Relaxed structures: Fd-3m ScNi2(110) on Fm-3m Cu(110)

1 cell of ScNi2(110) on 4 of Cu(110), with [1-10] along [1-10]; the film is strained by +4.4% and +4.4% in the plane and −2.9% along its normal. The learned potential PET-MAD placed the film on the substrate, for up to three pairs of terminations. DFT then relaxed up to 6 Å on each side of the interface, with the rest of the substrate held and the rest of the film rigid, and the same atoms of each slab alone.

The interface (40 Cu, 20 Ni and 10 Sc atoms), relaxed in r2SCAN+rVV10:
70
Lattice="5.0479 0 0 0 7.1388 0 0 0 35.84" pbc="T T F"
Cu 1.266 1.783 6.634
Cu 3.789 1.783 6.634
Cu 1.266 5.352 6.634
Cu 3.789 5.352 6.634
Cu 0.004 3.568 7.769
Cu 2.528 3.568 7.769
Cu 0.004 7.137 7.769
Cu 2.528 7.137 7.769
Cu 1.267 1.785 9.066
Cu 3.791 1.785 9.066
Cu 1.267 5.354 9.066
Cu 3.791 5.354 9.066
Cu 0.001 0 10.301
Cu 2.525 0 10.301
Cu 0.001 3.569 10.301
Cu 2.525 3.569 10.301
Cu 1.262 1.785 11.539
Cu 3.786 1.785 11.539
Cu 1.262 5.354 11.539
Cu 3.786 5.354 11.539
Cu 0 0 12.799
Cu 2.523 0 12.799
Cu 0 3.569 12.805
Cu 2.523 3.569 12.805
Cu 1.261 1.788 14.065
Cu 3.785 1.787 14.083
Cu 1.261 5.351 14.083
Cu 3.785 5.35 14.065
Cu 2.522 0 15.303
Cu 5.046 0 15.303
Cu 2.523 3.569 15.33
Cu 5.047 3.569 15.33
Cu 1.262 1.798 16.557
Cu 3.785 1.804 16.625
Cu 1.26 5.334 16.625
Cu 3.786 5.34 16.557
Cu 0.003 0.001 17.767
Cu 2.526 7.137 17.767
Cu 2.522 3.572 17.854
Cu 5.046 3.566 17.854
Ni 1.267 1.759 18.994
Ni 3.791 5.378 18.994
Sc 3.792 1.064 19.927
Sc 1.268 6.072 19.926
Ni 0.01 3.57 20.25
Ni 2.534 3.567 20.25
Ni 1.27 1.742 21.3
Ni 3.794 5.395 21.299
Sc 3.801 2.696 22.448
Sc 1.277 4.442 22.449
Ni 0.006 7.138 22.418
Ni 2.53 7.138 22.419
Ni 1.268 1.769 23.621
Ni 3.792 5.366 23.621
Sc 3.794 0.853 24.756
Ni 0.01 3.572 24.759
Ni 2.53 3.564 24.757
Sc 1.269 6.285 24.757
Ni 1.268 1.77 25.953
Ni 3.791 5.365 25.951
Sc 3.799 2.743 26.974
Sc 1.276 4.394 26.974
Ni 2.528 0 27.089
Ni 0.003 7.135 27.088
Ni 1.265 1.635 28.405
Ni 3.788 5.498 28.406
Ni 0.005 3.571 29.058
Ni 2.529 3.562 29.055
Sc 3.795 0.978 29.266
Sc 1.269 6.156 29.269

The strained slab of Fd-3m ScNi2(110) alone (20 Ni and 10 Sc atoms), relaxed in r2SCAN+rVV10:
30
Lattice="5.0479 0 0 0 7.1388 0 0 0 24" pbc="T T F"
Ni 1.272 1.614 6.903
Ni 3.798 5.526 6.903
Sc 3.794 0.936 7.814
Sc 1.27 6.201 7.813
Ni 0.008 3.571 8.041
Ni 2.531 3.567 8.04
Ni 1.266 1.763 9.111
Ni 3.79 5.375 9.11
Ni 2.527 0 10.257
Sc 3.793 2.71 10.257
Sc 1.269 4.429 10.256
Ni 0.004 7.138 10.257
Ni 1.264 1.775 11.444
Ni 3.789 5.362 11.444
Sc 3.791 0.854 12.579
Ni 0.006 3.572 12.581
Ni 2.526 3.564 12.579
Sc 1.266 6.285 12.579
Ni 1.265 1.77 13.775
Ni 3.788 5.365 13.774
Sc 3.796 2.744 14.796
Sc 1.272 4.394 14.796
Ni 2.525 0.001 14.911
Ni 0 7.135 14.91
Ni 1.262 1.636 16.227
Ni 3.785 5.499 16.228
Ni 0.002 3.572 16.881
Ni 2.526 3.563 16.877
Sc 3.792 0.979 17.089
Sc 1.266 6.157 17.092

The interface (40 Cu, 20 Ni and 10 Sc atoms), relaxed in r2SCAN+rVV10:
70
Lattice="5.0479 0 0 0 7.1388 0 0 0 38.4" pbc="T T F"
Cu 1.266 1.783 7.424
Cu 3.789 1.783 7.424
Cu 1.266 5.352 7.424
Cu 3.789 5.352 7.424
Cu 0.004 3.568 8.559
Cu 2.528 3.568 8.559
Cu 0.004 7.137 8.559
Cu 2.528 7.137 8.559
Cu 1.267 1.785 9.857
Cu 3.791 1.785 9.857
Cu 1.267 5.354 9.857
Cu 3.791 5.354 9.857
Cu 0.001 0 11.092
Cu 2.525 0 11.092
Cu 0.001 3.569 11.092
Cu 2.525 3.569 11.092
Cu 1.262 1.785 12.33
Cu 3.786 1.785 12.33
Cu 1.262 5.354 12.33
Cu 3.786 5.354 12.33
Cu 2.522 0 13.594
Cu 2.52 3.57 13.6
Cu 5.042 3.568 13.596
Cu 5.042 7.137 13.59
Cu 1.254 1.788 14.85
Cu 3.775 1.79 14.881
Cu 1.254 5.346 14.864
Cu 3.775 5.346 14.867
Cu 2.524 0 16.096
Cu 2.506 3.563 16.138
Cu 5.016 3.567 16.126
Cu 5.036 7.138 16.084
Cu 1.238 1.818 17.325
Cu 1.228 5.321 17.384
Cu 3.735 5.317 17.395
Cu 3.756 1.823 17.461
Cu 2.384 7.101 18.532
Cu 4.901 7.095 18.502
Cu 2.569 3.581 18.738
Cu 0.036 3.658 18.658
Ni 1 1.682 19.694
Sc 3.453 1.095 20.638
Sc 0.912 6.028 20.68
Ni 4.5 3.488 20.944
Ni 1.972 3.503 21.019
Ni 3.295 5.342 21.85
Ni 0.743 1.666 21.958
Sc 0.72 4.373 23.141
Ni 2.026 7.081 23.052
Ni 4.554 7.057 23.053
Sc 3.25 2.643 23.166
Ni 3.264 5.303 24.23
Ni 0.738 1.699 24.254
Sc 3.267 0.787 25.419
Ni 2.003 3.498 25.419
Ni 4.531 3.505 25.421
Sc 0.742 6.219 25.42
Ni 0.74 1.688 26.547
Ni 3.264 5.282 26.629
Sc 3.271 2.665 27.682
Sc 0.747 4.359 27.711
Ni 2.011 7.067 27.757
Ni 4.518 7.064 27.757
Ni 0.741 1.683 28.846
Ni 3.265 5.407 29.085
Ni 2.006 3.486 29.84
Ni 4.525 3.49 29.843
Sc 0.747 6.195 30.045
Sc 3.273 0.972 30.104
Ni 0.747 1.548 31.048

The strained slab of Fd-3m ScNi2(110) alone (20 Ni and 10 Sc atoms), relaxed in r2SCAN+rVV10:
30
Lattice="5.0479 0 0 0 7.1388 0 0 0 25.6" pbc="T T F"
Ni 0.736 1.563 7.141
Sc 3.258 0.979 8.125
Sc 0.735 6.194 8.177
Ni 1.996 3.473 8.363
Ni 4.517 3.475 8.363
Ni 3.255 5.37 9.177
Ni 0.731 1.678 9.351
Sc 3.257 2.663 10.55
Sc 0.732 4.346 10.5
Ni 2.003 7.062 10.462
Ni 4.508 7.06 10.462
Ni 0.73 1.695 11.647
Ni 3.255 5.285 11.627
Sc 3.257 0.777 12.81
Ni 1.992 3.487 12.81
Ni 4.52 3.495 12.812
Sc 0.732 6.209 12.811
Ni 0.729 1.678 13.938
Ni 3.254 5.272 14.02
Sc 3.26 2.655 15.073
Sc 0.736 4.349 15.102
Ni 2.001 7.057 15.148
Ni 4.507 7.054 15.148
Ni 0.73 1.673 16.237
Ni 3.254 5.397 16.476
Ni 1.996 3.476 17.231
Ni 4.514 3.48 17.234
Sc 0.736 6.185 17.436
Sc 3.262 0.962 17.495
Ni 0.736 1.538 18.439

The interface (40 Cu, 20 Ni and 10 Sc atoms), relaxed in r2SCAN+rVV10:
70
Lattice="5.0479 0 0 0 7.1388 0 0 0 38.4" pbc="T T F"
Cu 1.266 1.783 7.685
Cu 3.789 1.783 7.685
Cu 1.266 5.352 7.685
Cu 3.789 5.352 7.685
Cu 0.004 3.568 8.82
Cu 2.528 3.568 8.82
Cu 0.004 7.137 8.82
Cu 2.528 7.137 8.82
Cu 1.267 1.785 10.117
Cu 3.791 1.785 10.117
Cu 1.267 5.354 10.117
Cu 3.791 5.354 10.117
Cu 0.001 0 11.352
Cu 2.525 0 11.352
Cu 0.001 3.569 11.352
Cu 2.525 3.569 11.352
Cu 1.262 1.785 12.591
Cu 3.786 1.785 12.591
Cu 1.262 5.354 12.591
Cu 3.786 5.354 12.591
Cu 0.001 3.579 13.85
Cu 2.524 7.129 13.847
Cu 2.525 3.579 13.869
Cu 0.001 7.13 13.869
Cu 1.263 1.786 15.097
Cu 3.788 1.786 15.097
Cu 1.263 5.356 15.135
Cu 3.788 5.353 15.135
Cu 0.005 3.647 16.346
Cu 2.529 7.064 16.338
Cu 2.525 3.65 16.439
Cu 0.001 7.062 16.441
Cu 1.274 1.777 17.481
Cu 3.795 1.796 17.481
Cu 1.267 5.359 17.889
Cu 3.793 5.351 17.887
Cu 2.549 0.302 18.706
Cu 0.024 3.256 18.72
Cu 0.005 0.07 19.06
Cu 2.529 3.513 19.06
Ni 1.257 1.782 20.431
Ni 3.775 1.799 20.43
Sc 4.962 4.616 20.659
Sc 2.438 6.139 20.682
Ni 2.484 3.598 21.517
Ni 5.008 7.136 21.522
Sc 2.498 0.989 22.807
Sc 5.022 2.618 22.789
Ni 1.213 5.357 22.839
Ni 3.739 5.373 22.839
Ni 5.013 0.036 23.899
Ni 2.489 3.559 23.898
Ni 1.228 1.797 25.092
Ni 3.756 1.8 25.093
Sc 5.011 4.51 25.118
Sc 2.487 6.22 25.119
Ni 5.015 0.003 26.243
Ni 2.49 3.592 26.242
Sc 2.493 0.944 27.428
Sc 5.018 2.652 27.427
Ni 1.23 5.369 27.432
Ni 3.753 5.365 27.431
Ni 2.49 3.602 28.561
Ni 5.015 7.131 28.562
Ni 1.229 1.797 29.64
Ni 3.754 1.8 29.643
Sc 5.02 4.418 29.874
Sc 2.497 6.311 29.869
Ni 2.495 3.764 30.779
Ni 5.019 6.976 30.781

The strained slab of Fd-3m ScNi2(110) alone (20 Ni and 10 Sc atoms), relaxed in r2SCAN+rVV10:
30
Lattice="5.0479 0 0 0 7.1388 0 0 0 24" pbc="T T F"
Sc 5.02 4.37 6.915
Sc 2.497 6.371 6.916
Ni 1.234 1.801 7.093
Ni 3.759 1.801 7.093
Ni 2.496 3.709 7.783
Ni 5.02 7.032 7.783
Ni 1.234 5.371 9.079
Ni 3.758 5.37 9.079
Sc 2.497 0.977 9.208
Sc 5.021 2.626 9.208
Ni 5.021 0.01 10.209
Ni 2.497 3.592 10.209
Ni 1.235 1.801 11.432
Ni 3.759 1.802 11.432
Sc 5.021 4.552 11.435
Sc 2.497 6.191 11.436
Ni 5.021 0.007 12.554
Ni 2.496 3.596 12.553
Sc 2.499 0.948 13.739
Sc 5.024 2.656 13.739
Ni 1.236 5.374 13.744
Ni 3.759 5.37 13.743
Ni 2.496 3.606 14.873
Ni 5.021 7.135 14.873
Ni 1.235 1.801 15.952
Ni 3.76 1.804 15.954
Sc 5.026 4.422 16.185
Sc 2.503 6.315 16.181
Ni 2.502 3.768 17.091
Ni 5.025 6.981 17.093
